Relaxed structures from a DFT study of these cases:
- tetrakis(dimethylamido)titanium adsorbed on a full inhibitor layer of acetic acid (bound by AcOH → C2H3O2* + ½ H2; 7.6 per nm²) on bare Ru(0001)
- the reaction Ti(NMe2)4 → C8H23N4Ti* + H* (by C-H scission; Ti(NMe2)4 = tetrakis(dimethylamido)titanium) at a full inhibitor layer of acetic acid (bound by AcOH → C2H3O2* + ½ H2; 7.6 per nm²) on bare Ru(0001)
- the reaction [C2H3O2]* + Ti(NMe2)4 → NMe2* + [C2H3O2]Ti(NMe2)3* (Ti(NMe2)4 = tetrakis(dimethylamido)titanium) at a full inhibitor layer of acetic acid (bound by AcOH → C2H3O2* + ½ H2; 7.6 per nm²) on bare Ru(0001)
- the reaction Ti(NMe2)4 → Ti(NMe2)3* + NMe2* (Ti(NMe2)4 = tetrakis(dimethylamido)titanium) at a full inhibitor layer of acetic acid (bound by AcOH → C2H3O2* + ½ H2; 7.6 per nm²) on bare Ru(0001)
- tetrakis(dimethylamido)titanium adsorbed on a full inhibitor layer of acetic acid (bound by AcOH → C2H3O2* + ½ H2; 7.6 per nm²), less one molecule per cell, on bare Ru(0001)
- the reaction Ti(NMe2)4 → C8H23N4Ti* + H* (by C-H scission; Ti(NMe2)4 = tetrakis(dimethylamido)titanium) at a full inhibitor layer of acetic acid (bound by AcOH → C2H3O2* + ½ H2; 7.6 per nm²), less one molecule per cell, on bare Ru(0001)
- the reaction [C2H3O2]* + Ti(NMe2)4 → NMe2* + [C2H3O2]Ti(NMe2)3* (Ti(NMe2)4 = tetrakis(dimethylamido)titanium) at a full inhibitor layer of acetic acid (bound by AcOH → C2H3O2* + ½ H2; 7.6 per nm²), less one molecule per cell, on bare Ru(0001)
- the reaction Ti(NMe2)4 → Ti(NMe2)3* + NMe2* (Ti(NMe2)4 = tetrakis(dimethylamido)titanium) at a full inhibitor layer of acetic acid (bound by AcOH → C2H3O2* + ½ H2; 7.6 per nm²), less one molecule per cell, on bare Ru(0001)

They can include metastable forms and reference structures, such as a clean host or a free molecule. Learned potentials proposed many of the starting structures, and made any amorphous part.

A slab (C32H60N4O24Ru100Ti), relaxed in r2SCAN+rVV10 with the first 50 atoms held:
221
Lattice="13.485 0 0 -6.7425 11.6784 0 0 0 32.5" pbc="T T F"
Ru 0 1.557 6
Ru 2.697 1.557 6
Ru 5.394 1.557 6
Ru 8.091 1.557 6
Ru 10.788 1.557 6
Ru -1.349 3.893 6
Ru 1.348 3.893 6
Ru 4.045 3.893 6
Ru 6.742 3.893 6
Ru 9.439 3.893 6
Ru -2.697 6.229 6
Ru 0 6.229 6
Ru 2.697 6.229 6
Ru 5.394 6.229 6
Ru 8.091 6.229 6
Ru -4.046 8.564 6
Ru -1.349 8.564 6
Ru 1.348 8.564 6
Ru 4.045 8.564 6
Ru 6.742 8.564 6
Ru -5.394 10.9 6
Ru -2.697 10.9 6
Ru 0 10.9 6
Ru 2.697 10.9 6
Ru 5.394 10.9 6
Ru 1.348 0.779 8.126
Ru 4.045 0.779 8.126
Ru 6.742 0.779 8.126
Ru 9.439 0.779 8.126
Ru 12.136 0.779 8.126
Ru 0 3.114 8.126
Ru 2.697 3.114 8.126
Ru 5.394 3.114 8.126
Ru 8.091 3.114 8.126
Ru 10.788 3.114 8.126
Ru -1.349 5.45 8.126
Ru 1.348 5.45 8.126
Ru 4.045 5.45 8.126
Ru 6.742 5.45 8.126
Ru 9.439 5.45 8.126
Ru -2.697 7.786 8.126
Ru 0 7.786 8.126
Ru 2.697 7.786 8.126
Ru 5.394 7.786 8.126
Ru 8.091 7.786 8.126
Ru -4.046 10.121 8.126
Ru -1.349 10.121 8.126
Ru 1.348 10.121 8.126
Ru 4.045 10.121 8.126
Ru 6.742 10.121 8.126
Ru 0.003 1.561 10.248
Ru 4.05 3.888 10.249
Ru 2.688 6.224 10.243
Ru 5.388 6.222 10.247
Ru 4.044 8.569 10.241
Ru 2.701 1.552 10.254
Ru 5.4 1.555 10.258
Ru 8.09 1.556 10.255
Ru 10.793 1.56 10.259
Ru -1.347 3.893 10.255
Ru 1.352 3.896 10.253
Ru 6.747 3.895 10.262
Ru 9.441 3.888 10.265
Ru -2.705 6.23 10.251
Ru -0.004 6.231 10.251
Ru 8.091 6.221 10.254
Ru -4.044 8.559 10.255
Ru -1.35 8.566 10.257
Ru 1.35 8.566 10.251
Ru 6.748 8.566 10.251
Ru -5.403 10.894 10.261
Ru -2.696 10.898 10.26
Ru -0.005 10.898 10.259
Ru 2.697 10.904 10.256
Ru 5.4 10.907 10.252
Ru 5.393 7.781 12.233
Ru 1.352 0.75 12.284
Ru 6.776 0.75 12.3
Ru 4.074 0.792 12.296
Ru 9.485 0.796 12.302
Ru 12.142 0.78 12.293
Ru 0.038 3.115 12.292
Ru 2.679 3.118 12.29
Ru 5.395 3.089 12.297
Ru 8.099 3.121 12.301
Ru 10.824 3.141 12.306
Ru -1.369 5.447 12.282
Ru 4.038 5.445 12.272
Ru 9.4 5.44 12.308
Ru 1.336 5.482 12.292
Ru 6.684 5.472 12.308
Ru -2.693 7.796 12.298
Ru 0.024 7.774 12.288
Ru 2.735 7.802 12.279
Ru 8.083 7.784 12.281
Ru -4.065 10.145 12.303
Ru -1.367 10.094 12.307
Ru 1.338 10.134 12.293
Ru 4.046 10.104 12.278
Ru 6.726 10.072 12.309
O 1.393 0.584 14.337
O 12.009 0.759 14.342
O -1.45 5.337 14.335
O 4.106 5.45 14.321
O 0.187 7.645 14.344
O 7.965 7.844 14.33
O 4.027 9.922 14.346
O 6.953 0.563 14.357
O 9.764 0.847 14.363
O 4.223 0.939 14.364
O 5.338 2.885 14.364
O 0.262 3.106 14.353
O 2.503 3.142 14.357
O 8.13 3.3 14.351
O 11.011 3.343 14.387
O 9.139 5.31 14.369
O 6.338 5.606 14.421
O 1.303 5.702 14.359
O 3.017 7.927 14.357
O -2.627 7.954 14.351
O 6.661 9.672 14.403
O -1.48 9.888 14.37
O 1.284 10.275 14.364
O -4.169 10.362 14.395
C 10.895 0.822 14.926
C 4.838 1.879 14.935
C 1.382 3.116 14.93
C -1.942 4.347 14.937
C 8.548 4.341 14.927
C 5.195 5.478 14.946
C 0.807 6.713 14.922
C 7.298 8.718 14.938
C -2.068 8.922 14.932
C 3.577 8.903 14.928
C -4.749 11.338 14.944
C 0.78 11.278 14.936
C 10.908 0.852 16.425
C 4.996 1.791 16.427
C 1.365 3.13 16.43
C -1.902 4.414 16.434
C 8.338 4.404 16.412
C 5.087 5.34 16.441
C 0.95 6.828 16.413
C 7.238 8.558 16.433
C 3.763 8.818 16.418
C -2.078 8.914 16.433
C 0.842 11.332 16.434
C -4.764 11.427 16.443
H 7.365 3.983 16.645
H 2.609 0.584 16.742
H 5.999 2.12 16.698
H 5.281 4.299 16.688
H 1.842 6.303 16.748
H 6.598 7.705 16.655
H 3.993 7.794 16.706
H 1.006 7.879 16.69
H 4.557 9.488 16.734
H 7.807 0.671 16.751
H 4.839 0.769 16.763
H 11.9 1.113 16.79
H 10.164 1.561 16.791
H 0.536 2.529 16.799
H 2.305 2.768 16.835
H 1.228 4.16 16.76
H -0.871 4.539 16.756
H -2.467 5.287 16.76
H 8.404 5.434 16.758
H 4.075 5.582 16.761
H -2.821 8.209 16.804
H 8.235 8.324 16.807
H -1.091 8.607 16.784
H -2.275 9.916 16.81
H 1.599 10.651 16.813
H -0.128 11.042 16.841
H 3.897 11.542 16.799
H -5.781 11.642 16.774
H 4.274 2.444 16.919
H 11.171 3.518 16.887
H 9.09 3.803 16.924
H 0.072 6.395 16.896
H 2.836 9.097 16.921
H 6.84 9.443 16.92
H -4.398 10.516 16.904
H 5.823 5.945 16.966
H 9.472 6.579 18.444
H 7.758 2.217 18.531
H -1.545 6.618 18.466
H -1.208 2.85 18.713
H 9.45 0.48 18.873
H 0.384 3.269 19.362
H -0.23 1.609 19.506
C 8.043 2.626 19.512
C -0.521 2.67 19.549
H 7.83 3.698 19.488
C -1.562 6.208 19.487
C 9.538 6.253 19.494
H -0.678 5.581 19.617
N -2.768 5.455 19.735
H 8.627 5.694 19.724
C 9.718 0.957 19.826
N 9.435 2.375 19.81
H 10.778 0.776 20.012
H -3.952 7.162 20.117
H -1.474 7.066 20.173
H 7.379 2.166 20.261
H 9.143 0.44 20.612
Ti 10.592 3.724 20.568
N -1.15 3.011 20.806
C -0.308 2.774 21.949
H 0.62 3.364 21.895
H -0.014 1.717 22.023
N 9.912 4.065 22.321
H -2.931 6.057 22.414
H 9.104 2.142 22.55
H -0.832 3.048 22.865
C 10.059 5.313 23.038
C 9.22 3.07 23.112
H 9.083 5.717 23.347
H 8.219 3.416 23.412
H 9.771 2.84 24.037
H -2.829 5.182 23.953

A slab (C32H60N4O24Ru100Ti), relaxed in r2SCAN+rVV10 with the first 50 atoms held:
221
Lattice="13.485 0 0 -6.7425 11.6784 0 0 0 32.5" pbc="T T F"
Ru 0 1.557 6
Ru 2.697 1.557 6
Ru 5.394 1.557 6
Ru 8.091 1.557 6
Ru 10.788 1.557 6
Ru -1.349 3.893 6
Ru 1.348 3.893 6
Ru 4.045 3.893 6
Ru 6.742 3.893 6
Ru 9.439 3.893 6
Ru -2.697 6.229 6
Ru 0 6.229 6
Ru 2.697 6.229 6
Ru 5.394 6.229 6
Ru 8.091 6.229 6
Ru -4.046 8.564 6
Ru -1.349 8.564 6
Ru 1.348 8.564 6
Ru 4.045 8.564 6
Ru 6.742 8.564 6
Ru -5.394 10.9 6
Ru -2.697 10.9 6
Ru 0 10.9 6
Ru 2.697 10.9 6
Ru 5.394 10.9 6
Ru 1.348 0.779 8.126
Ru 4.045 0.779 8.126
Ru 6.742 0.779 8.126
Ru 9.439 0.779 8.126
Ru 12.136 0.779 8.126
Ru 0 3.114 8.126
Ru 2.697 3.114 8.126
Ru 5.394 3.114 8.126
Ru 8.091 3.114 8.126
Ru 10.788 3.114 8.126
Ru -1.349 5.45 8.126
Ru 1.348 5.45 8.126
Ru 4.045 5.45 8.126
Ru 6.742 5.45 8.126
Ru 9.439 5.45 8.126
Ru -2.697 7.786 8.126
Ru 0 7.786 8.126
Ru 2.697 7.786 8.126
Ru 5.394 7.786 8.126
Ru 8.091 7.786 8.126
Ru -4.046 10.121 8.126
Ru -1.349 10.121 8.126
Ru 1.348 10.121 8.126
Ru 4.045 10.121 8.126
Ru 6.742 10.121 8.126
Ru 0.002 1.565 10.244
Ru -2.705 6.227 10.249
Ru 2.692 6.226 10.247
Ru -4.04 8.557 10.246
Ru 1.352 8.564 10.249
Ru 6.744 8.56 10.25
Ru -5.394 10.9 10.247
Ru 5.393 10.906 10.24
Ru 2.7 1.556 10.255
Ru 5.397 1.553 10.259
Ru 8.088 1.553 10.256
Ru 10.79 1.56 10.257
Ru -1.349 3.892 10.254
Ru 1.352 3.897 10.253
Ru 4.052 3.891 10.251
Ru 6.744 3.89 10.258
Ru 9.439 3.887 10.263
Ru -0.002 6.23 10.251
Ru 5.388 6.234 10.259
Ru 8.088 6.224 10.256
Ru -1.348 8.564 10.255
Ru 4.049 8.563 10.252
Ru -2.699 10.895 10.256
Ru -0.007 10.899 10.256
Ru 2.698 10.904 10.253
Ru 6.73 10.127 12.241
Ru 6.769 0.747 12.304
Ru 1.346 0.75 12.281
Ru 4.06 0.781 12.294
Ru 9.482 0.792 12.304
Ru 12.138 0.776 12.283
Ru 0.035 3.114 12.288
Ru 2.68 3.124 12.291
Ru 5.389 3.075 12.297
Ru 8.098 3.113 12.294
Ru 10.819 3.141 12.303
Ru -1.371 5.445 12.279
Ru 4.041 5.448 12.28
Ru 6.686 5.441 12.306
Ru 9.396 5.435 12.308
Ru 1.337 5.482 12.295
Ru -2.693 7.791 12.291
Ru 0.025 7.773 12.288
Ru 2.733 7.807 12.287
Ru 5.441 7.81 12.297
Ru 8.091 7.785 12.28
Ru -4.086 10.132 12.288
Ru -1.376 10.092 12.302
Ru 1.333 10.136 12.282
Ru 4.047 10.109 12.283
O 12.004 0.74 14.34
O 0.252 3.093 14.347
O 8.158 3.253 14.334
O -1.454 5.332 14.331
O 4.133 5.461 14.326
O 0.163 7.635 14.347
O 8.001 7.84 14.342
O -2.636 7.937 14.338
O 1.249 10.258 14.34
O 1.326 0.535 14.351
O 6.922 0.547 14.375
O 4.17 0.899 14.365
O 9.758 0.852 14.373
O 5.308 2.834 14.363
O 2.493 3.129 14.364
O 11.019 3.334 14.386
O 9.136 5.279 14.379
O 6.371 5.394 14.402
O 1.296 5.701 14.363
O 2.932 7.984 14.354
O 5.771 8.025 14.388
O -1.531 9.894 14.367
O 3.991 9.958 14.353
O -4.308 10.27 14.376
C 10.89 0.826 14.928
C 4.785 1.841 14.935
C 1.368 3.088 14.931
C -1.935 4.338 14.936
C 8.57 4.288 14.924
C 5.228 5.398 14.94
C 0.782 6.703 14.927
C 6.91 7.994 14.939
C -2.115 8.923 14.925
C 3.492 8.954 14.93
C 0.719 11.235 14.935
C -4.852 11.254 14.944
C 10.932 0.884 16.429
C 4.906 1.775 16.431
C 1.343 3.059 16.431
C 8.382 4.299 16.411
C -1.88 4.406 16.432
C 5.125 5.32 16.437
C 0.899 6.802 16.422
C 6.971 8.231 16.422
C -2.189 8.921 16.424
C 3.571 8.912 16.429
C 0.764 11.19 16.434
C -4.853 11.302 16.446
H 7.382 3.933 16.629
H 6.899 9.307 16.591
H 5.88 2.161 16.732
H 4.976 4.276 16.708
H -0.844 4.527 16.737
H 0.974 7.848 16.711
H -3.143 8.5 16.734
H 2.626 0.361 16.762
H 4.784 0.75 16.774
H 11.881 1.306 16.753
H 10.097 1.473 16.81
H 2.205 2.528 16.821
H 0.428 2.589 16.782
H 1.384 4.087 16.797
H -2.435 5.285 16.759
H 8.525 5.296 16.821
H 4.252 5.877 16.772
H 1.774 6.254 16.769
H 3.626 7.882 16.771
H 7.919 7.877 16.823
H -1.393 8.282 16.812
H 4.44 9.466 16.773
H -2.063 9.927 16.819
H 0.434 10.209 16.775
H 1.796 11.34 16.752
H 4.109 11.549 16.825
H -5.829 11.632 16.803
H 6.891 0.285 16.876
H 4.136 2.395 16.892
H 11.199 3.515 16.897
H 9.089 3.615 16.88
H 6.026 5.675 16.926
H 0.004 6.383 16.885
H 6.134 7.766 16.935
H 2.674 9.364 16.851
H -4.589 10.339 16.871
H -3.809 6.76 18.01
H 7.948 1.792 18.254
H 7.385 6.069 18.934
H 11.789 2.435 18.98
H 7.345 3.293 18.966
H -0.289 3.507 18.964
H -2.387 6.328 18.971
C -3.435 6.624 19.036
C 7.772 2.318 19.204
H 9.843 0.593 19.474
H -3.489 7.609 19.526
C -1.008 2.994 19.618
N 9.29 5.631 19.75
H 7.019 1.739 19.761
C 7.902 6.004 19.905
N 8.989 2.467 19.962
H -0.435 2.27 20.22
C 9.56 1.195 20.351
N -1.724 3.933 20.448
H 7.799 6.985 20.395
H 7.367 5.272 20.518
Ti 9.855 4.033 20.633
H -0.125 5.289 20.684
H 8.854 0.597 20.946
H 10.463 1.34 20.954
C -0.833 4.701 21.287
H -1.392 5.396 21.917
H -0.237 4.055 21.95
H 9.777 6.337 22.428
N 9.383 4.277 22.484
H 8.835 2.291 22.873
C 9.479 5.562 23.138
C 8.923 3.249 23.387
H 8.517 5.863 23.579
H 7.936 3.493 23.809
H 10.217 5.552 23.956
H 9.61 3.115 24.236

A slab (C30H57N4O22Ru100Ti), relaxed in r2SCAN+rVV10 with the first 50 atoms held:
214
Lattice="13.485 0 0 -6.7425 11.6784 0 0 0 32.5" pbc="T T F"
Ru 0 1.557 6
Ru 2.697 1.557 6
Ru 5.394 1.557 6
Ru 8.091 1.557 6
Ru 10.788 1.557 6
Ru -1.349 3.893 6
Ru 1.348 3.893 6
Ru 4.045 3.893 6
Ru 6.742 3.893 6
Ru 9.439 3.893 6
Ru -2.697 6.229 6
Ru 0 6.229 6
Ru 2.697 6.229 6
Ru 5.394 6.229 6
Ru 8.091 6.229 6
Ru -4.046 8.564 6
Ru -1.349 8.564 6
Ru 1.348 8.564 6
Ru 4.045 8.564 6
Ru 6.742 8.564 6
Ru -5.394 10.9 6
Ru -2.697 10.9 6
Ru 0 10.9 6
Ru 2.697 10.9 6
Ru 5.394 10.9 6
Ru 1.348 0.779 8.126
Ru 4.045 0.779 8.126
Ru 6.742 0.779 8.126
Ru 9.439 0.779 8.126
Ru 12.136 0.779 8.126
Ru 0 3.114 8.126
Ru 2.697 3.114 8.126
Ru 5.394 3.114 8.126
Ru 8.091 3.114 8.126
Ru 10.788 3.114 8.126
Ru -1.349 5.45 8.126
Ru 1.348 5.45 8.126
Ru 4.045 5.45 8.126
Ru 6.742 5.45 8.126
Ru 9.439 5.45 8.126
Ru -2.697 7.786 8.126
Ru 0 7.786 8.126
Ru 2.697 7.786 8.126
Ru 5.394 7.786 8.126
Ru 8.091 7.786 8.126
Ru -4.046 10.121 8.126
Ru -1.349 10.121 8.126
Ru 1.348 10.121 8.126
Ru 4.045 10.121 8.126
Ru 6.742 10.121 8.126
Ru 0.004 1.562 10.249
Ru 2.69 6.226 10.249
Ru 5.388 6.226 10.246
Ru -4.045 8.557 10.248
Ru 4.048 8.565 10.243
Ru 6.746 8.563 10.243
Ru -5.394 10.899 10.245
Ru 5.396 10.907 10.242
Ru 2.702 1.553 10.259
Ru 5.399 1.552 10.262
Ru 8.089 1.554 10.257
Ru 10.791 1.561 10.261
Ru -1.349 3.892 10.258
Ru 1.352 3.897 10.256
Ru 4.052 3.889 10.252
Ru 6.746 3.895 10.259
Ru 9.44 3.89 10.267
Ru -2.704 6.228 10.25
Ru -0.002 6.231 10.254
Ru 8.088 6.227 10.254
Ru -1.35 8.566 10.26
Ru 1.351 8.567 10.255
Ru -2.699 10.895 10.261
Ru -0.004 10.897 10.263
Ru 2.698 10.902 10.258
Ru 5.429 7.802 12.245
Ru 1.349 0.738 12.29
Ru 6.772 0.748 12.307
Ru 4.065 0.783 12.308
Ru 9.482 0.789 12.306
Ru 12.14 0.776 12.291
Ru 0.036 3.111 12.295
Ru 2.678 3.121 12.292
Ru 5.393 3.083 12.301
Ru 8.097 3.124 12.297
Ru 10.818 3.142 12.311
Ru -1.371 5.445 12.282
Ru 4.046 5.45 12.281
Ru 1.338 5.482 12.301
Ru 6.689 5.489 12.31
Ru 9.394 5.452 12.31
Ru -2.705 7.79 12.296
Ru 0.024 7.775 12.292
Ru 2.74 7.807 12.288
Ru 8.065 7.795 12.271
Ru -4.097 10.114 12.294
Ru -1.378 10.092 12.312
Ru 1.342 10.133 12.3
Ru 4.075 10.094 12.287
Ru 6.729 10.088 12.25
O 8.138 3.311 14.335
O -1.451 5.334 14.334
O 4.145 5.467 14.334
O 0.172 7.642 14.349
O 1.32 0.479 14.363
O 6.929 0.548 14.365
O 12.002 0.745 14.351
O 9.757 0.824 14.371
O 4.179 0.928 14.384
O 5.311 2.872 14.362
O 0.253 3.072 14.359
O 2.491 3.12 14.356
O 11.007 3.344 14.405
O 9.121 5.336 14.388
O 6.378 5.639 14.405
O 1.298 5.703 14.372
O -2.673 7.936 14.352
O 3.012 7.95 14.371
O -1.55 9.884 14.378
O 4.191 9.855 14.368
O -4.41 10.16 14.373
O 1.285 10.271 14.375
C 10.886 0.805 14.934
C 4.766 1.894 14.944
C 1.374 3.045 14.933
C -1.919 4.338 14.944
C 8.546 4.346 14.928
C 5.24 5.532 14.949
C 0.786 6.708 14.932
C -2.138 8.916 14.938
C 3.651 8.87 14.945
C -4.987 11.128 14.943
C 0.734 11.251 14.946
C 10.897 0.832 16.435
C 4.838 1.901 16.445
C 1.389 2.923 16.43
C -1.79 4.392 16.439
C 8.341 4.357 16.412
C 5.175 5.513 16.447
C 0.898 6.824 16.426
C 3.833 8.78 16.435
C -2.195 8.935 16.439
C -5.205 11.028 16.427
C 0.705 11.267 16.446
H 7.524 3.68 16.647
H 5.881 2.007 16.745
H 2.166 2.223 16.727
H -0.739 4.524 16.686
H 1.151 7.853 16.682
H 4.839 9.109 16.701
H -5.147 9.99 16.745
H -6.172 11.461 16.682
H 7.882 0.523 16.805
H 11.869 1.16 16.799
H 10.107 1.489 16.798
H 0.424 2.584 16.797
H 4.286 2.761 16.826
H 5.632 4.597 16.817
H -2.333 5.265 16.805
H 8.124 5.361 16.77
H 4.138 5.549 16.774
H 1.657 6.145 16.809
H 3.659 7.766 16.781
H -2.882 8.173 16.803
H -1.194 8.745 16.83
H -2.508 9.922 16.778
H -0.334 11.225 16.773
H 3.96 11.504 16.807
H 4.427 0.983 16.862
H 11.322 3.488 16.913
H 1.627 3.897 16.865
H 9.236 3.992 16.914
H 5.737 6.347 16.866
H -0.066 6.591 16.88
H 3.12 9.444 16.927
H 1.245 10.418 16.857
H -4.43 11.597 16.945
H 7.685 7.652 17.451
H 9.59 6.304 18.246
C 7.394 7.766 18.509
H 6.311 7.911 18.54
H 3.54 4.244 18.654
H 7.066 3.624 18.79
H 3.498 6.747 18.839
H 7.867 8.692 18.874
C 9.219 6.428 19.274
N 7.787 6.625 19.302
H 8.534 2.863 19.416
C 4.044 4.223 19.633
C 7.486 3.102 19.658
H 4.695 3.347 19.655
H -3.732 7.293 19.702
H 6.942 2.15 19.762
H 9.499 5.541 19.846
C 3.957 6.606 19.829
N 4.798 5.431 19.869
H 4.532 7.508 20.061
H 3.259 4.08 20.392
Ti 6.619 5.625 20.461
H 3.136 6.542 20.561
N 7.371 3.922 20.844
H 8.283 7.782 21.8
H 8.951 3.041 21.927
C 7.885 3.292 22.032
N 6.587 6.595 22.105
H 7.353 2.355 22.253
C 7.502 7.623 22.544
H 4.842 5.595 22.705
H 6.985 8.581 22.709
H 7.774 3.959 22.886
C 5.53 6.363 23.066
H 4.948 7.277 23.258
H 7.984 7.351 23.495
H 5.933 6.027 24.033

A slab (C30H57N4O22Ru100Ti), relaxed in r2SCAN+rVV10 with the first 50 atoms held:
214
Lattice="13.485 0 0 -6.7425 11.6784 0 0 0 32.5" pbc="T T F"
Ru 0 1.557 6
Ru 2.697 1.557 6
Ru 5.394 1.557 6
Ru 8.091 1.557 6
Ru 10.788 1.557 6
Ru -1.349 3.893 6
Ru 1.348 3.893 6
Ru 4.045 3.893 6
Ru 6.742 3.893 6
Ru 9.439 3.893 6
Ru -2.697 6.229 6
Ru 0 6.229 6
Ru 2.697 6.229 6
Ru 5.394 6.229 6
Ru 8.091 6.229 6
Ru -4.046 8.564 6
Ru -1.349 8.564 6
Ru 1.348 8.564 6
Ru 4.045 8.564 6
Ru 6.742 8.564 6
Ru -5.394 10.9 6
Ru -2.697 10.9 6
Ru 0 10.9 6
Ru 2.697 10.9 6
Ru 5.394 10.9 6
Ru 1.348 0.779 8.126
Ru 4.045 0.779 8.126
Ru 6.742 0.779 8.126
Ru 9.439 0.779 8.126
Ru 12.136 0.779 8.126
Ru 0 3.114 8.126
Ru 2.697 3.114 8.126
Ru 5.394 3.114 8.126
Ru 8.091 3.114 8.126
Ru 10.788 3.114 8.126
Ru -1.349 5.45 8.126
Ru 1.348 5.45 8.126
Ru 4.045 5.45 8.126
Ru 6.742 5.45 8.126
Ru 9.439 5.45 8.126
Ru -2.697 7.786 8.126
Ru 0 7.786 8.126
Ru 2.697 7.786 8.126
Ru 5.394 7.786 8.126
Ru 8.091 7.786 8.126
Ru -4.046 10.121 8.126
Ru -1.349 10.121 8.126
Ru 1.348 10.121 8.126
Ru 4.045 10.121 8.126
Ru 6.742 10.121 8.126
Ru 0.004 1.563 10.248
Ru -2.704 6.228 10.25
Ru 2.69 6.226 10.249
Ru 5.388 6.226 10.247
Ru -4.045 8.557 10.248
Ru 4.048 8.565 10.243
Ru 6.746 8.562 10.243
Ru -5.394 10.899 10.244
Ru 5.396 10.907 10.242
Ru 2.702 1.553 10.258
Ru 5.399 1.553 10.262
Ru 8.089 1.554 10.258
Ru 10.79 1.561 10.262
Ru -1.349 3.892 10.258
Ru 1.351 3.897 10.256
Ru 4.052 3.89 10.253
Ru 6.746 3.895 10.26
Ru 9.439 3.889 10.267
Ru -0.002 6.231 10.254
Ru 8.088 6.228 10.254
Ru -1.35 8.566 10.26
Ru 1.352 8.567 10.255
Ru -2.699 10.895 10.261
Ru -0.004 10.897 10.264
Ru 2.698 10.902 10.259
Ru 5.428 7.801 12.245
Ru 6.729 10.089 12.25
Ru 1.349 0.739 12.288
Ru 6.772 0.748 12.307
Ru 4.064 0.783 12.306
Ru 9.482 0.789 12.308
Ru 12.14 0.776 12.289
Ru 0.036 3.11 12.296
Ru 2.678 3.121 12.291
Ru 5.393 3.083 12.301
Ru 8.096 3.124 12.3
Ru 10.818 3.141 12.311
Ru -1.371 5.445 12.282
Ru 4.048 5.45 12.282
Ru 1.338 5.482 12.301
Ru 6.69 5.489 12.31
Ru 9.394 5.453 12.308
Ru -2.706 7.789 12.296
Ru 0.024 7.775 12.291
Ru 2.741 7.806 12.29
Ru 8.066 7.795 12.27
Ru -4.098 10.115 12.293
Ru -1.379 10.092 12.313
Ru 1.342 10.133 12.3
Ru 4.076 10.093 12.288
O 12.006 0.743 14.348
O 8.134 3.316 14.342
O -1.452 5.333 14.334
O 4.153 5.47 14.335
O 0.168 7.642 14.346
O 1.321 0.485 14.358
O 6.927 0.548 14.366
O 9.76 0.822 14.375
O 4.174 0.926 14.381
O 5.307 2.871 14.361
O 0.253 3.074 14.362
O 2.492 3.125 14.354
O 11.005 3.343 14.405
O 9.124 5.339 14.383
O 6.387 5.64 14.406
O 1.297 5.704 14.371
O -2.675 7.935 14.353
O 3.01 7.95 14.376
O -1.552 9.884 14.38
O 4.192 9.852 14.369
O -4.412 10.164 14.373
O 1.284 10.27 14.376
C 10.891 0.801 14.934
C 4.762 1.892 14.942
C 1.375 3.052 14.933
C -1.922 4.338 14.944
C 8.554 4.349 14.929
C 5.248 5.536 14.95
C 0.779 6.706 14.93
C -2.136 8.913 14.939
C 3.649 8.87 14.948
C -4.987 11.135 14.94
C 0.732 11.251 14.946
C 10.911 0.823 16.436
C 4.836 1.893 16.442
C 1.399 2.932 16.43
C -1.809 4.398 16.44
C 8.386 4.352 16.418
C 5.179 5.517 16.448
C 0.88 6.818 16.425
C 3.824 8.791 16.44
C -2.182 8.926 16.44
C -5.203 11.039 16.424
C 0.702 11.267 16.447
H 5.877 2.031 16.736
H 2.117 2.166 16.713
H 7.435 3.888 16.665
H -0.767 4.575 16.699
H 1.177 7.835 16.681
H 4.823 9.136 16.71
H -5.212 9.996 16.73
H -6.135 11.534 16.693
H 7.896 0.515 16.805
H 11.877 1.176 16.792
H 10.107 1.455 16.81
H 0.415 2.675 16.814
H 4.257 2.732 16.831
H 5.522 4.547 16.808
H -2.393 5.249 16.797
H 8.433 5.359 16.826
H 4.151 5.661 16.768
H 1.603 6.106 16.817
H 3.662 7.779 16.798
H -2.827 8.13 16.81
H -1.17 8.791 16.825
H -2.545 9.895 16.783
H -0.337 11.245 16.774
H 4.008 11.487 16.804
H 4.456 0.96 16.854
H 11.333 3.482 16.912
H 9.173 3.74 16.861
H 1.73 3.88 16.861
H 5.832 6.274 16.882
H -0.099 6.633 16.868
H 3.098 9.452 16.919
H 1.226 10.408 16.859
H -4.383 11.543 16.941
H 8.062 7.582 17.302
H 6.577 8.067 18.143
C 7.63 7.82 18.289
H 9.699 6.083 18.634
H 3.039 6.54 18.695
H 8.147 8.723 18.655
H 6.924 2.425 18.808
H 8.205 3.612 19.098
H 3.76 4.986 19.139
N 7.768 6.729 19.222
C 3.542 5.991 19.505
C 9.154 6.437 19.522
H 4.08 8.621 19.51
C 7.389 3.067 19.572
N 4.751 6.662 19.918
H -3.804 7.328 19.898
H 4.738 2.721 20.115
N 6.437 3.984 20.147
H 7.815 2.4 20.338
H 9.229 5.66 20.29
H 2.815 5.909 20.33
Ti 6.459 5.881 20.325
C 4.49 8.022 20.337
H 5.409 8.511 20.671
C 5.346 3.311 20.818
H 3.768 8.068 21.167
H 4.678 4.035 21.299
H 5.708 2.626 21.599
H 7.608 8.251 21.583
N 6.989 6.32 22.127
C 7.493 7.629 22.474
H 6.567 4.463 23.006
H 8.479 7.564 22.962
H 6.824 8.158 23.171
C 6.92 5.457 23.282
H 7.908 5.339 23.756
H 6.242 5.855 24.053
